Relaxed structures from a DFT study of a Ga dangling bond (backed by two As and one O) near the interface of Al2O3 on cation-terminated In0.5Ga0.5As(001)

They can include metastable forms and reference structures, such as a clean host or a free molecule. Learned potentials proposed many of the starting structures, and made any amorphous part.

A reaction's end (Al58As48Ga28H3In28O98, charge -1), relaxed in r2SCAN:
263
Lattice="11.849 0 0 0 11.7451 0 0.4268 0.5867 31.418" pbc="T T T"
In 6.555 5.623 0.032
In 0.469 0.126 0.057
Ga 9.122 3.138 0.106
O 7.883 10.599 0.124
Ga 2.676 3.319 0.243
In 11.456 6.606 0.273
In 6.148 0.076 0.449
Ga 8.989 9.284 0.839
Ga 2.925 9.193 0.869
As 4.395 4.756 1.514
As 7.661 1.825 1.657
As 10.273 4.724 1.665
As 7.547 7.482 1.742
As 1.688 1.681 1.825
As 1.564 7.486 1.83
As 10.555 10.796 1.877
As 4.441 10.653 2.011
In 0.063 3.232 3.127
In 5.934 3.284 3.077
Ga 9.032 0.381 3.223
Ga 3.12 6.1 3.189
Ga 8.896 6.094 3.243
In 6.014 8.977 3.283
In 0.089 9.134 3.31
Ga 3.016 0.367 3.396
As 1.702 4.656 4.628
As 7.646 10.56 4.618
As 4.469 1.82 4.713
As 10.316 1.856 4.711
As 7.528 4.652 4.686
As 4.344 7.611 4.729
As 10.303 7.597 4.666
As 1.69 10.567 4.786
In 6.042 0.265 6.127
In 0.101 6.15 6.105
Ga 8.965 9.097 6.129
In 11.895 0.329 6.167
Ga 3.048 3.239 6.157
Ga 8.927 3.251 6.178
In 5.983 6.154 6.173
Ga 3.028 9.099 6.224
As 1.675 1.783 7.62
As 7.589 1.756 7.629
As 4.387 4.692 7.64
As 10.324 4.72 7.597
As 1.646 7.619 7.633
As 7.585 7.657 7.607
As 4.418 10.582 7.62
As 10.306 10.569 7.608
Ga 3.036 0.3 9.079
Ga 8.955 0.293 9.089
In 5.992 3.225 9.11
In 11.911 3.252 9.086
Ga 3.017 6.155 9.088
Ga 8.966 6.189 9.064
In 5.982 9.104 9.104
In 11.883 9.093 9.094
As 10.315 1.779 10.539
As 7.603 4.733 10.533
As 4.383 7.604 10.54
As 1.642 10.58 10.518
As 7.579 10.58 10.546
As 4.389 1.757 10.564
As 1.647 4.723 10.562
As 10.311 7.612 10.577
In 6.028 0.329 12.046
In 11.917 0.317 12.012
Ga 3.01 3.24 12.004
Ga 8.973 3.28 12.009
In 6.001 6.171 12.042
Ga 2.976 9.065 11.957
Ga 8.908 9.082 12.005
In 11.919 6.166 12.094
As 4.365 10.523 13.348
As 10.249 10.598 13.394
As 1.636 1.814 13.476
As 7.604 1.866 13.481
As 4.395 4.677 13.469
As 7.571 7.638 13.529
As 1.639 7.691 13.536
As 10.335 4.678 13.555
Ga 3.047 12.008 14.774
Ga 8.958 0.341 14.887
Ga 3.038 6.144 14.919
In 11.731 9.127 14.938
In 5.918 9.152 14.925
In 5.96 3.247 15.027
Ga 8.995 6.195 15.018
In 11.912 3.211 15.101
As 1.598 10.656 16.218
As 4.492 1.486 16.324
As 7.396 10.821 16.286
As 1.789 4.683 16.443
As 4.442 7.558 16.409
As 10.387 1.554 16.51
As 7.683 4.582 16.498
As 10.342 7.625 16.518
Ga 8.713 9.171 17.441
Ga 2.739 8.921 17.494
Ga 3.081 2.916 17.633
In 6.413 6.442 17.783
Ga 8.857 2.772 17.99
In 0.497 0.445 18.055
In 0.277 5.944 18.182
O 1.419 7.77 18.198
In 6.04 0.372 18.292
O 7.354 8.184 18.346
O 1.644 2.136 18.609
H 10.536 5.407 18.59
O 7.834 1.435 18.911
O 4.365 3.307 18.959
H 9.546 3.617 19.078
O 2.715 9.893 19.107
O 8.736 10.154 19.134
O 3.559 6.06 19.529
O 4.294 0.655 19.607
Al 1.188 8.59 19.724
Al 7.204 9.294 19.731
O 5.686 10.21 19.654
Al 4.691 4.809 19.789
O 6.204 5.779 19.798
O 0.979 4.674 19.87
O 11.414 9.294 19.851
O 11.687 11.736 19.96
Al 1.243 2.98 20.113
Al 10.192 10.645 20.115
Al 3.967 10.712 20.1
Al 4.415 2.207 20.584
Al 8.063 1.46 20.729
O 12.037 7.129 20.668
O 11.534 2.514 20.807
O 6.324 2.173 20.891
Al 3.266 6.818 21.018
O 2.414 8.306 21.001
O 9.631 0.517 21.104
O 2.689 2.895 21.14
O 7.261 8.217 21.18
Al 0.629 5.584 21.293
O 4.846 4.016 21.386
Al 6.308 6.692 21.352
Al 11.013 8.418 21.431
O 8.624 3.097 21.487
O 9.603 9.656 21.511
Al 11.472 0.847 21.606
O 3.217 10.636 21.804
Al 10.365 3.318 21.908
Al 6.777 3.673 21.893
O 7.405 11.896 21.904
O 4.692 6.944 22.033
O 2.3 5.693 22.066
O 4.375 1.188 22.186
O 11.048 4.956 22.183
O 1.288 0.928 22.389
O 7.035 5.42 22.355
Al 3.175 4.068 22.458
O 9.909 7.428 22.484
Al 8.495 8.59 22.52
O 0.401 9.128 22.544
Al 2.226 9.26 22.481
Al 6.055 1.068 22.596
Al 9.042 11.454 22.782
Al 2.924 12.126 22.81
O 10.915 11.485 23.062
O 11.06 2.372 23.249
O 6.59 2.684 23.346
Al 10.356 6.038 23.452
O 1.657 3.764 23.602
O 4.241 4.743 23.718
O 2.948 8.119 23.667
O 8.559 9.973 23.721
Al 1.082 2.08 23.776
Al 3.846 6.551 23.79
O 7.618 7.682 23.843
O 8.887 1.152 23.933
Al 11.886 10.287 23.852
Al 7.389 5.963 24.024
O 1.862 10.361 24.112
O 9.049 5.171 24.233
O 2.848 1.325 24.346
O 11.811 6.378 24.427
O 6.227 12.195 24.372
Al 7.391 1.766 24.59
Al 1.233 5.109 24.73
O 5.278 6.781 24.798
Al 10.362 1.663 24.865
Al 8.193 8.932 25.122
Al 2.455 8.995 25.121
O 12.138 1.436 25.217
O 11.067 9.565 25.239
Al 5.109 4.723 25.266
O 6.881 4.804 25.253
O 2.679 5.928 25.268
O 6.374 9.534 25.418
O 9.502 7.571 25.563
Al 8.6 4.129 25.708
Al 11.446 7.78 25.701
O 10.282 3.337 25.782
Al 6.111 11.227 25.848
Al 3.742 1.498 25.869
Al 5.419 8.147 25.921
O 4.682 3.062 25.976
O 7.873 2.513 26.064
O 1.287 8.315 26.225
O 9.79 0.49 26.267
O 1.068 4.304 26.312
O 3.765 8.771 26.262
O 4.612 11.83 26.533
O 8.62 9.695 26.715
Al 10.317 10.502 26.698
Al 0.783 1.048 26.83
O 4.577 5.374 26.948
Al 2.661 5.108 27.021
O 11.181 6.571 27.046
O 2.435 1.504 27.111
Al 11.455 3.658 27.087
Al 9.417 6.648 27.059
O 6.602 7.473 27.111
O 12.139 11.175 27.067
O 6.981 12.045 27.207
O 8.784 5.028 27.258
Al 8.499 1.264 27.353
Al 2.633 8.097 27.619
Al 4.899 3.671 27.743
O 11.592 2.064 27.869
O 1.955 6.449 27.994
Al 7.66 8.827 28.05
O 3.138 3.812 28.214
Al 5.635 6.334 28.16
O 10.852 9.45 28.215
Al 5.443 12.116 28.346
Al 12.142 6.203 28.446
O 4.193 7.563 28.445
O 4.948 2.1 28.479
O 8.862 2.652 28.538
O 6.321 4.61 28.489
O 8.899 7.452 28.476
O 6.095 9.71 28.471
Al 12.236 10.421 28.627
Al 3.111 1.96 28.75
Al 8.065 4.21 28.721
O 11.772 4.493 28.685
O 1.981 9.525 28.708
O 9.257 12.036 28.812
O 3.737 11.904 29.136
Al 10.565 1.422 29.215
Al 10.024 8.47 29.464
Al 5.222 8.57 29.457
O 8.469 9.491 29.535
O 11.464 7.18 29.68
O 11.761 11.778 29.722
O 6.216 7.116 29.771
Al 3.049 10.482 29.769
Al 8.086 11.151 29.779
O 6.539 12.037 29.827
O 1.75 2.135 29.915
Al 0.662 3.536 30.015
O 8.363 4.745 30.436
O 10.916 2.678 30.571
O 4.203 9.396 30.603
H 4.149 3.26 30.698
O 1.505 4.658 31.063
O 10.485 8.811 31.186
O 2.157 10.798 31.251

A reaction's end (Al58As48Ga28H3In28O98, charge -1), relaxed in r2SCAN:
263
Lattice="11.849 0 0 0 11.7451 0 0.4268 0.5867 31.418" pbc="T T T"
In 6.587 5.583 0.01
In 0.46 0.107 0.07
Ga 9.128 3.13 0.1
O 7.915 10.611 0.132
Ga 2.689 3.339 0.271
In 11.436 6.609 0.293
In 6.161 0.07 0.46
Ga 2.917 9.172 0.874
Ga 8.992 9.278 0.876
As 4.377 4.801 1.503
As 7.66 1.835 1.652
As 10.266 4.713 1.667
As 7.529 7.492 1.742
As 1.688 1.673 1.816
As 1.546 7.48 1.839
As 10.561 10.794 1.892
As 4.439 10.641 1.999
In 5.92 3.311 3.037
In 0.07 3.228 3.123
Ga 9.02 0.378 3.219
Ga 3.091 6.081 3.194
Ga 8.884 6.099 3.229
In 6.018 8.983 3.29
In 0.092 9.132 3.319
Ga 3.022 0.365 3.383
As 1.697 4.639 4.644
As 7.65 10.558 4.625
As 4.483 1.821 4.691
As 10.319 1.846 4.695
As 7.529 4.644 4.667
As 4.342 7.598 4.711
As 10.308 7.583 4.663
As 1.708 10.562 4.779
In 6.048 0.268 6.113
In 11.904 0.322 6.144
Ga 3.057 3.22 6.144
In 0.103 6.136 6.102
Ga 8.97 9.082 6.116
Ga 8.933 3.242 6.155
In 5.987 6.148 6.15
Ga 3.049 9.087 6.208
As 7.604 1.747 7.615
As 1.689 1.761 7.607
As 4.405 4.672 7.623
As 10.34 4.692 7.586
As 1.663 7.609 7.616
As 7.598 7.637 7.594
As 10.326 10.549 7.59
As 4.44 10.565 7.607
Ga 8.984 6.162 9.031
Ga 3.053 0.276 9.053
Ga 8.975 0.273 9.058
In 6.006 3.206 9.093
In 11.929 3.223 9.067
Ga 3.038 6.141 9.053
In 6.012 9.096 9.083
In 11.902 9.076 9.074
As 4.402 1.728 10.543
As 10.349 1.73 10.537
As 1.669 4.711 10.531
As 7.642 4.7 10.512
As 4.418 7.58 10.519
As 10.326 7.586 10.55
As 1.664 10.557 10.512
As 7.616 10.565 10.535
Ga 3.011 9.041 11.918
In 6.054 0.312 12.005
In 11.939 0.266 12.025
Ga 3.033 3.232 11.955
Ga 8.989 3.225 11.974
In 11.934 6.143 12.044
In 6.06 6.156 11.996
Ga 8.944 9.053 11.98
As 4.401 10.492 13.321
As 4.479 4.636 13.416
As 10.298 10.509 13.449
As 1.657 1.822 13.459
As 7.637 1.819 13.476
As 10.356 4.636 13.521
As 1.692 7.629 13.501
As 7.606 7.618 13.532
Ga 3.073 11.994 14.707
Ga 3.175 6.148 14.831
Ga 8.991 0.301 14.881
In 5.941 9.128 14.907
In 11.906 9.101 14.943
In 5.982 3.188 15.004
Ga 8.891 6.012 14.958
In 11.817 3.093 15.072
As 1.961 4.48 16.222
As 1.621 10.737 16.232
As 4.557 1.385 16.304
As 7.397 10.815 16.283
As 4.44 7.587 16.443
As 10.187 7.671 16.396
As 10.351 1.506 16.575
As 7.644 4.527 16.554
H 10.858 6.914 17.516
Ga 2.815 9.095 17.496
Ga 8.667 9.237 17.52
Ga 3.142 2.755 17.616
In 6.431 6.479 17.773
Ga 8.861 2.804 18.014
In 0.459 0.431 18.132
O 1.484 7.883 18.181
In 6.078 0.378 18.324
In 1.645 5.841 18.287
O 7.38 8.195 18.432
O 1.641 2.149 18.615
O 7.848 1.477 18.962
O 4.335 3.341 18.957
H 9.626 3.684 19.045
O 2.663 10.005 19.143
O 8.689 10.222 19.19
O 4.286 0.702 19.622
O 3.386 6.02 19.565
Al 1.154 8.681 19.715
O 5.647 10.224 19.691
O 0.817 4.676 19.82
Al 4.655 4.823 19.805
O 6.077 5.88 19.807
Al 7.172 9.328 19.794
O 11.357 9.319 19.814
Al 1.191 2.972 20.11
Al 3.948 10.771 20.134
O 11.693 11.743 20.075
Al 10.169 10.696 20.162
Al 4.39 2.239 20.605
O 12.03 7.171 20.654
Al 8.034 1.485 20.769
O 11.496 2.54 20.823
O 6.293 2.214 20.919
O 2.395 8.352 20.982
O 2.639 2.943 21.123
Al 3.177 6.842 21.099
O 9.601 0.549 21.154
O 7.222 8.246 21.231
Al 0.515 5.608 21.274
O 4.79 4.048 21.394
Al 6.261 6.728 21.386
Al 10.99 8.442 21.423
O 8.586 3.125 21.517
O 9.587 9.673 21.528
Al 11.443 0.887 21.689
O 3.216 10.658 21.837
Al 10.323 3.33 21.936
Al 6.757 3.692 21.935
O 7.362 11.916 21.921
O 2.195 5.672 22.031
O 4.63 6.93 22.036
O 4.333 1.232 22.203
O 10.981 4.975 22.192
O 1.279 0.954 22.421
O 6.982 5.445 22.373
Al 3.114 4.083 22.474
O 9.9 7.446 22.481
Al 8.487 8.607 22.546
O 0.381 9.172 22.519
Al 2.203 9.289 22.49
Al 6.014 1.086 22.624
Al 9.007 11.478 22.819
Al 2.905 12.138 22.844
O 10.882 11.503 23.119
O 11.041 2.354 23.243
O 6.544 2.7 23.378
Al 10.306 6.067 23.489
O 1.632 3.771 23.625
O 4.199 4.748 23.735
O 2.909 8.108 23.654
O 8.541 9.988 23.741
Al 1.083 2.085 23.82
O 8.847 1.182 23.943
Al 3.83 6.558 23.871
O 7.625 7.692 23.857
Al 11.859 10.288 23.87
Al 7.31 5.992 24.064
O 1.841 10.357 24.118
O 8.995 5.183 24.234
O 6.191 0.455 24.382
O 2.832 1.32 24.379
O 11.787 6.379 24.433
Al 7.35 1.773 24.622
Al 1.207 5.122 24.753
O 5.315 6.809 24.771
Al 10.342 1.651 24.878
Al 8.186 8.933 25.142
Al 2.434 8.989 25.124
O 12.122 1.437 25.236
O 11.052 9.552 25.247
Al 5.093 4.625 25.267
O 6.849 4.777 25.256
O 2.656 5.952 25.276
O 6.369 9.531 25.416
O 9.503 7.557 25.565
Al 8.588 4.126 25.703
Al 11.433 7.776 25.725
O 10.277 3.34 25.767
Al 3.728 1.454 25.906
Al 5.419 8.151 25.939
Al 6.096 11.214 25.856
O 4.684 3.003 25.98
O 7.862 2.515 26.082
O 1.274 8.308 26.229
O 3.753 8.753 26.241
O 1.066 4.296 26.32
O 9.773 12.219 26.252
O 4.59 11.781 26.543
O 8.613 9.684 26.728
Al 10.305 10.494 26.72
Al 0.769 1.034 26.85
O 4.572 5.337 26.918
Al 2.655 5.092 27.046
O 2.423 1.479 27.134
Al 11.443 3.649 27.094
Al 9.413 6.637 27.069
O 11.178 6.555 27.057
O 6.616 7.45 27.09
O 12.123 11.159 27.069
O 8.78 5.017 27.247
O 6.969 12.039 27.196
Al 8.494 1.242 27.357
Al 2.624 8.082 27.619
Al 4.901 3.639 27.755
O 11.571 2.051 27.862
O 1.944 6.437 28
Al 5.648 6.308 28.144
Al 7.648 8.81 28.064
O 3.145 3.791 28.216
O 10.843 9.433 28.22
O 4.197 7.536 28.406
O 6.064 9.687 28.442
Al 5.444 12.073 28.367
O 4.945 2.064 28.476
O 8.877 2.621 28.522
O 6.326 4.58 28.465
Al 12.132 6.188 28.469
O 8.893 7.444 28.479
Al 12.228 10.405 28.635
Al 8.078 4.178 28.708
O 11.772 4.475 28.69
O 1.977 9.509 28.698
Al 3.112 1.933 28.776
O 9.265 12.005 28.794
O 3.739 11.877 29.149
Al 10.56 1.411 29.221
Al 5.21 8.541 29.447
Al 10.012 8.459 29.48
O 8.447 9.478 29.541
O 6.219 7.1 29.74
O 11.452 7.174 29.69
O 11.757 11.764 29.718
Al 3.04 10.457 29.775
Al 8.109 11.142 29.8
O 6.552 12.006 29.829
O 1.736 2.109 29.907
Al 0.664 3.517 30.03
O 8.423 4.716 30.382
O 10.923 2.654 30.572
O 4.187 9.357 30.593
H 4.124 3.239 30.703
O 1.511 4.649 31.055
O 10.475 8.815 31.191
O 2.145 10.774 31.248

A reaction's end (Al58As48Ga28H3In28O98, charge -1), relaxed in r2SCAN:
263
Lattice="11.849 0 0 0 11.7451 0 0.4268 0.5867 31.418" pbc="T T T"
In 6.54 5.63 0.023
In 0.475 0.112 0.066
Ga 9.108 3.136 0.101
O 7.886 10.594 0.134
Ga 2.678 3.312 0.242
In 11.444 6.61 0.275
In 6.147 0.069 0.459
Ga 2.926 9.174 0.865
Ga 8.989 9.278 0.853
As 4.4 4.745 1.514
As 7.666 1.817 1.659
As 10.274 4.715 1.66
As 7.551 7.471 1.746
As 1.699 1.671 1.826
As 1.565 7.471 1.831
As 10.565 10.781 1.885
As 4.442 10.636 2.009
In 0.072 3.226 3.124
In 5.944 3.278 3.082
Ga 9.043 0.371 3.227
Ga 3.127 6.088 3.191
Ga 8.905 6.082 3.245
In 6.024 8.971 3.288
In 0.103 9.121 3.322
Ga 3.028 0.357 3.399
As 1.714 4.643 4.633
As 7.662 10.549 4.623
As 4.486 1.806 4.718
As 10.334 1.844 4.709
As 7.543 4.641 4.69
As 4.359 7.597 4.727
As 10.319 7.577 4.675
As 1.709 10.556 4.791
In 6.064 0.254 6.138
In 0.121 6.134 6.122
Ga 8.985 9.083 6.136
In 11.916 0.321 6.17
Ga 3.065 3.227 6.163
Ga 8.948 3.237 6.178
In 6.001 6.147 6.178
Ga 3.055 9.089 6.226
As 7.62 1.745 7.633
As 1.698 1.767 7.627
As 4.41 4.681 7.642
As 10.35 4.686 7.606
As 1.679 7.611 7.635
As 7.608 7.641 7.615
As 4.449 10.563 7.63
As 10.333 10.555 7.61
Ga 3.068 0.288 9.085
Ga 8.989 0.281 9.096
In 6.022 3.217 9.111
In 11.935 3.221 9.111
Ga 3.05 6.15 9.095
Ga 8.992 6.163 9.064
In 6.019 9.094 9.126
In 11.921 9.087 9.096
As 7.633 4.714 10.545
As 1.678 10.57 10.53
As 4.425 1.748 10.561
As 10.356 1.731 10.576
As 1.671 4.721 10.557
As 4.427 7.584 10.563
As 10.351 7.587 10.554
As 7.623 10.575 10.559
Ga 3.048 3.247 11.988
Ga 9 3.249 12.018
Ga 3.018 9.059 11.965
Ga 8.975 9.064 11.988
In 6.071 0.335 12.051
In 11.958 0.267 12.076
In 6.05 6.154 12.08
In 11.939 6.151 12.093
As 4.409 10.523 13.349
As 1.678 1.841 13.469
As 7.651 1.841 13.509
As 4.426 4.656 13.486
As 7.656 7.642 13.526
As 1.674 7.663 13.536
As 10.333 10.479 13.457
As 10.362 4.659 13.552
Ga 3.095 0.297 14.744
Ga 9.06 0.315 14.882
Ga 3.064 6.137 14.917
In 6.003 9.164 14.899
Ga 8.975 6.112 15.029
In 11.917 3.19 15.112
In 6.034 3.269 15.059
In 11.822 9.022 15.057
As 1.622 10.73 16.2
As 4.532 1.494 16.32
As 7.488 10.795 16.284
As 4.491 7.585 16.366
As 10.333 1.635 16.516
As 7.73 4.614 16.544
As 1.778 4.71 16.46
As 10.382 7.463 16.65
Ga 2.893 9.071 17.392
Ga 8.756 9.129 17.482
Ga 3.076 2.906 17.612
In 6.425 6.46 17.751
In 0.382 0.519 17.974
O 1.527 8.005 18.144
In 6.106 0.402 18.287
In 0.492 6.187 18.267
Ga 9.041 2.935 18.401
O 7.361 8.188 18.364
O 1.625 2.127 18.572
O 4.34 3.329 18.939
O 7.851 1.388 18.984
O 2.817 10.021 19.087
O 8.762 10.148 19.13
O 3.362 6.016 19.507
O 4.335 0.701 19.609
Al 1.368 8.982 19.583
O 0.727 4.63 19.749
H 9.033 5.547 19.684
Al 7.222 9.297 19.747
O 5.723 10.234 19.69
Al 4.588 4.844 19.765
O 6.064 5.852 19.766
O 11.525 9.349 19.85
O 11.654 11.78 19.931
H 9.137 6.229 19.969
Al 1.164 2.961 20.053
Al 10.204 10.643 20.12
Al 4.048 10.786 20.137
O 11.827 6.978 20.481
Al 4.385 2.248 20.567
Al 8.016 1.44 20.77
O 11.489 2.504 20.829
O 6.284 2.199 20.928
Al 3.117 6.815 20.988
O 2.291 8.325 20.95
O 9.598 0.483 21.149
O 2.609 2.936 21.08
Al 0.484 5.518 21.234
O 7.228 8.209 21.189
Al 6.222 6.714 21.336
Al 11.04 8.352 21.344
O 4.77 4.036 21.363
O 9.625 9.551 21.427
O 8.582 3.085 21.525
Al 11.447 0.836 21.615
O 3.214 10.623 21.805
Al 10.316 3.284 21.945
Al 6.73 3.689 21.911
O 2.147 5.663 21.993
O 4.575 6.931 21.98
O 7.359 11.92 21.961
O 4.313 1.219 22.185
O 10.989 4.909 22.228
O 6.951 5.443 22.349
O 1.267 0.921 22.388
Al 3.096 4.079 22.422
O 9.925 7.396 22.477
Al 8.521 8.558 22.492
O 0.368 9.055 22.537
Al 2.185 9.251 22.469
Al 5.995 1.104 22.614
Al 9.008 11.492 22.823
Al 2.893 12.109 22.818
O 10.894 11.453 23.057
O 11.032 2.335 23.267
O 6.536 2.711 23.376
Al 10.312 6.024 23.48
O 1.636 3.742 23.608
O 2.909 8.099 23.636
O 4.185 4.749 23.691
O 8.579 9.962 23.68
Al 1.056 2.061 23.787
Al 3.836 6.558 23.785
O 7.629 7.688 23.833
Al 11.836 10.227 23.828
O 8.854 1.167 23.969
Al 7.304 5.986 24.032
O 1.819 10.331 24.082
O 8.98 5.174 24.237
O 6.175 0.472 24.391
O 2.815 1.277 24.366
O 11.779 6.355 24.443
Al 7.346 1.782 24.609
Al 1.212 5.101 24.724
O 5.301 6.805 24.732
Al 10.338 1.674 24.9
Al 8.198 8.933 25.098
Al 2.427 8.975 25.099
O 12.116 1.453 25.24
Al 5.063 4.652 25.236
O 6.826 4.791 25.248
O 11.046 9.548 25.245
O 2.658 5.934 25.254
O 6.373 9.542 25.395
O 9.493 7.561 25.561
Al 8.558 4.139 25.71
Al 11.426 7.761 25.704
O 10.254 3.352 25.793
Al 3.717 1.456 25.881
Al 5.417 8.152 25.889
Al 6.096 11.223 25.856
O 4.65 3.024 25.965
O 7.844 2.521 26.08
O 1.269 8.305 26.217
O 3.751 8.75 26.223
O 9.774 0.492 26.282
O 1.057 4.299 26.31
O 4.593 11.797 26.552
O 8.61 9.694 26.699
Al 10.306 10.499 26.699
Al 0.766 1.042 26.843
O 4.558 5.356 26.906
Al 2.643 5.101 27.015
O 2.42 1.485 27.128
Al 11.443 3.657 27.091
Al 9.397 6.644 27.06
O 11.161 6.559 27.055
O 6.587 7.468 27.084
O 12.123 11.168 27.066
O 6.969 12.043 27.21
O 8.742 5.036 27.259
Al 8.481 1.27 27.369
Al 2.62 8.088 27.6
Al 4.881 3.658 27.733
O 11.575 2.062 27.875
O 1.94 6.444 27.986
Al 7.644 8.831 28.035
Al 5.618 6.326 28.13
O 3.128 3.806 28.209
O 10.837 9.448 28.215
O 4.182 7.552 28.417
O 6.07 9.705 28.446
Al 5.433 12.098 28.356
O 4.938 2.087 28.471
O 8.826 2.657 28.545
O 6.29 4.606 28.479
Al 12.129 6.198 28.451
O 8.879 7.457 28.471
Al 12.228 10.41 28.624
Al 8.035 4.211 28.723
O 11.767 4.488 28.689
O 1.976 9.518 28.694
Al 3.104 1.951 28.759
O 9.251 12.042 28.826
Al 10.573 1.407 29.23
O 3.73 11.898 29.153
Al 5.207 8.559 29.436
Al 10.005 8.47 29.463
O 8.448 9.494 29.523
O 6.203 7.109 29.748
O 11.449 7.179 29.681
O 11.765 11.767 29.723
Al 3.039 10.469 29.767
Al 8.087 11.152 29.792
O 6.532 12.022 29.835
O 1.739 2.127 29.918
Al 0.655 3.531 30.022
O 8.343 4.747 30.435
O 10.908 2.672 30.573
O 4.193 9.376 30.591
H 4.143 3.252 30.688
O 1.506 4.65 31.064
O 10.471 8.813 31.18
O 2.149 10.776 31.251
